Relaxed structures: R-3m GeSb2Te4(0001) on P4/nmm NaMgAs(001)

6 cells of GeSb2Te4(0001) on 5 of NaMgAs(001), with [1-210] along [100]; the film is strained by +2.5% and −1.4% in the plane and −0.5% along its normal. The learned potential PET-MAD placed the film on the substrate, for up to three pairs of terminations. DFT then relaxed up to 6 Å on each side of the interface, with the rest of the substrate held and the rest of the film rigid, and the same atoms of each slab alone.

The interface (30 As, 12 Ge, 30 Mg, 30 Na, 24 Sb and 48 Te atoms), relaxed in r2SCAN+rVV10:
174
Lattice="4.3654 0 0 0 21.8269 0 0 0 60.48" pbc="T T F"
Na 4.359 2.186 7.1
Na 4.359 6.552 7.1
Na 4.359 10.917 7.1
Na 4.359 15.283 7.1
Na 4.359 19.648 7.1
As 2.172 0.003 8.021
As 2.172 4.369 8.021
As 2.172 8.734 8.021
As 2.172 13.099 8.021
As 2.172 17.465 8.021
Mg 4.353 -0.001 9.579
Mg 2.173 2.184 9.58
Mg 4.353 4.365 9.579
Mg 2.173 6.549 9.58
Mg 4.353 8.73 9.579
Mg 2.173 10.915 9.58
Mg 4.353 13.095 9.579
Mg 2.173 15.28 9.58
Mg 4.353 17.461 9.579
Mg 2.173 19.646 9.58
As 4.358 2.185 11.108
As 4.358 6.55 11.108
As 4.358 10.916 11.108
As 4.358 15.281 11.108
As 4.358 19.646 11.108
Na 2.183 0 12.123
Na 2.183 4.365 12.123
Na 2.183 8.731 12.123
Na 2.183 13.096 12.123
Na 2.183 17.462 12.123
Na 0 2.183 14.032
Na 0 6.548 14.032
Na 0 10.913 14.032
Na 0 15.279 14.032
Na 0 19.644 14.032
As 2.183 0 15.077
As 2.183 4.365 15.077
As 2.183 8.731 15.077
As 2.183 13.096 15.077
As 2.183 17.462 15.077
Mg 0 0 16.619
Mg 2.183 2.183 16.619
Mg 0 4.365 16.619
Mg 2.183 6.548 16.619
Mg 0 8.731 16.619
Mg 2.183 10.913 16.619
Mg 0 13.096 16.619
Mg 2.183 15.279 16.619
Mg 0 17.462 16.619
Mg 2.183 19.644 16.619
As 0 2.183 18.162
As 0 6.548 18.162
As 0 10.913 18.162
As 0 15.279 18.162
As 0 19.644 18.162
Na 2.183 0 19.207
Na 2.183 4.365 19.207
Na 2.183 8.731 19.207
Na 2.183 13.096 19.207
Na 2.183 17.462 19.207
Na 0 2.183 21.116
Na 0 6.548 21.116
Na 0 10.913 21.116
Na 0 15.279 21.116
Na 0 19.644 21.116
As 2.155 0.001 22.142
As 2.2 4.374 22.147
As 2.17 13.095 22.15
As 2.203 17.453 22.146
As 2.175 8.732 22.15
Mg 4.333 0 23.681
Mg 2.173 2.19 23.699
Mg 0.021 4.366 23.696
Mg 2.197 6.552 23.704
Mg 4.357 8.728 23.7
Mg 2.163 10.913 23.692
Mg 4.35 13.1 23.699
Mg 2.195 15.274 23.709
Mg 0.024 17.46 23.692
Mg 2.177 19.638 23.699
As 4.349 2.183 25.239
As 4.332 10.913 25.246
As 4.356 19.645 25.238
As 0.026 6.552 25.253
As 0.023 15.276 25.253
Na 1.999 0.016 26.228
Na 2.35 4.434 26.312
Na 2.131 8.764 26.331
Na 2.072 13.018 26.319
Na 2.369 17.412 26.288
Te 0.979 3.471 29.036
Te 3.172 7.095 29.008
Te 1.008 10.738 28.987
Te 3.193 14.395 29.022
Te 0.964 18.046 29.046
Te 3.211 21.676 29.081
Sb 1.038 5.922 30.732
Sb 3.117 9.555 30.73
Sb 1.05 13.18 30.732
Sb 3.108 2.292 30.764
Sb 3.099 16.823 30.755
Sb 1.056 20.463 30.766
Te 1.003 1.125 32.707
Te 3.16 4.77 32.719
Te 1.017 8.402 32.724
Te 3.168 12.026 32.72
Te 0.997 15.657 32.706
Te 3.178 19.3 32.706
Ge 0.983 3.583 34.397
Ge 3.166 7.221 34.397
Ge 0.983 10.858 34.397
Ge 3.166 14.496 34.397
Ge 0.983 18.134 34.397
Ge 3.166 21.772 34.397
Te 3.176 2.377 36.078
Te 0.993 6.015 36.078
Te 3.176 9.653 36.078
Te 0.993 13.291 36.078
Te 3.176 16.928 36.078
Te 0.993 20.566 36.078
Sb 0.982 1.179 38.079
Sb 3.164 4.816 38.079
Sb 0.982 8.454 38.079
Sb 3.164 12.092 38.079
Sb 0.982 15.73 38.079
Sb 3.164 19.367 38.079
Te 0.992 3.62 39.764
Te 3.175 7.257 39.764
Te 0.992 10.895 39.764
Te 3.175 14.533 39.764
Te 0.992 18.171 39.764
Te 3.175 21.809 39.764
Te 3.174 2.326 42.707
Te 0.992 5.963 42.707
Te 3.174 9.601 42.707
Te 0.992 13.239 42.707
Te 3.174 16.877 42.707
Te 0.992 20.515 42.707
Sb 0.984 1.135 44.398
Sb 3.167 4.773 44.398
Sb 0.984 8.411 44.398
Sb 3.167 12.049 44.398
Sb 0.984 15.687 44.398
Sb 3.167 19.324 44.398
Te 0.995 3.569 46.399
Te 3.177 7.207 46.399
Te 0.995 10.845 46.399
Te 3.177 14.483 46.399
Te 0.995 18.12 46.399
Te 3.177 21.758 46.399
Ge 3.166 2.37 48.083
Ge 0.983 6.008 48.083
Ge 3.166 9.646 48.083
Ge 0.983 13.284 48.083
Ge 3.166 16.922 48.083
Ge 0.983 20.559 48.083
Te 0.994 1.207 49.731
Te 3.176 4.845 49.731
Te 0.994 8.483 49.731
Te 3.176 12.12 49.731
Te 0.994 15.758 49.731
Te 3.176 19.396 49.731
Sb 3.168 0.03 51.734
Sb 0.986 3.668 51.734
Sb 3.168 7.306 51.734
Sb 0.986 10.944 51.734
Sb 3.168 14.581 51.734
Sb 0.986 18.219 51.734
Te 3.176 2.485 53.42
Te 0.994 6.123 53.42
Te 3.176 9.76 53.42
Te 0.994 13.398 53.42
Te 3.176 17.036 53.42
Te 0.994 20.674 53.42

The strained slab of R-3m GeSb2Te4(0001) alone (12 Ge, 24 Sb and 48 Te atoms), relaxed in r2SCAN+rVV10:
84
Lattice="4.3654 0 0 0 21.8269 0 0 0 38.4" pbc="T T F"
Te 0.989 3.479 7.004
Te 3.171 7.117 7.004
Te 0.989 10.755 7.004
Te 3.171 14.393 7.004
Te 0.989 18.031 7.004
Te 3.171 21.668 7.004
Sb 3.163 2.281 8.692
Sb 0.98 5.919 8.692
Sb 3.163 9.557 8.692
Sb 0.98 13.195 8.692
Sb 3.163 16.833 8.692
Sb 0.98 20.471 8.692
Te 0.989 1.125 10.682
Te 3.172 4.763 10.682
Te 0.989 8.401 10.682
Te 3.172 12.038 10.682
Te 0.989 15.676 10.682
Te 3.172 19.314 10.682
Ge 0.975 3.586 12.359
Ge 3.158 7.224 12.359
Ge 0.975 10.862 12.359
Ge 3.158 14.5 12.359
Ge 0.975 18.137 12.359
Ge 3.158 21.775 12.359
Te 3.168 2.381 14.041
Te 0.986 6.018 14.041
Te 3.168 9.656 14.041
Te 0.986 13.294 14.041
Te 3.168 16.932 14.041
Te 0.986 20.57 14.041
Sb 0.974 1.182 16.041
Sb 3.157 4.82 16.041
Sb 0.974 8.457 16.041
Sb 3.157 12.095 16.041
Sb 0.974 15.733 16.041
Sb 3.157 19.371 16.041
Te 0.985 3.623 17.727
Te 3.167 7.261 17.727
Te 0.985 10.899 17.727
Te 3.167 14.536 17.727
Te 0.985 18.174 17.727
Te 3.167 21.812 17.727
Te 3.167 2.329 20.67
Te 0.984 5.967 20.67
Te 3.167 9.605 20.67
Te 0.984 13.242 20.67
Te 3.167 16.88 20.67
Te 0.984 20.518 20.67
Sb 0.977 1.139 22.36
Sb 3.159 4.777 22.36
Sb 0.977 8.414 22.36
Sb 3.159 12.052 22.36
Sb 0.977 15.69 22.36
Sb 3.159 19.328 22.36
Te 0.987 3.572 24.361
Te 3.17 7.21 24.361
Te 0.987 10.848 24.361
Te 3.17 14.486 24.361
Te 0.987 18.124 24.361
Te 3.17 21.761 24.361
Ge 3.158 2.374 26.046
Ge 0.975 6.011 26.046
Ge 3.158 9.649 26.046
Ge 0.975 13.287 26.046
Ge 3.158 16.925 26.046
Ge 0.975 20.563 26.046
Te 0.986 1.21 27.694
Te 3.169 4.848 27.694
Te 0.986 8.486 27.694
Te 3.169 12.124 27.694
Te 0.986 15.762 27.694
Te 3.169 19.399 27.694
Sb 3.161 0.034 29.696
Sb 0.978 3.671 29.696
Sb 3.161 7.309 29.696
Sb 0.978 10.947 29.696
Sb 3.161 14.585 29.696
Sb 0.978 18.223 29.696
Te 3.169 2.488 31.382
Te 0.986 6.126 31.382
Te 3.169 9.764 31.382
Te 0.986 13.401 31.382
Te 3.169 17.039 31.382
Te 0.986 20.677 31.382
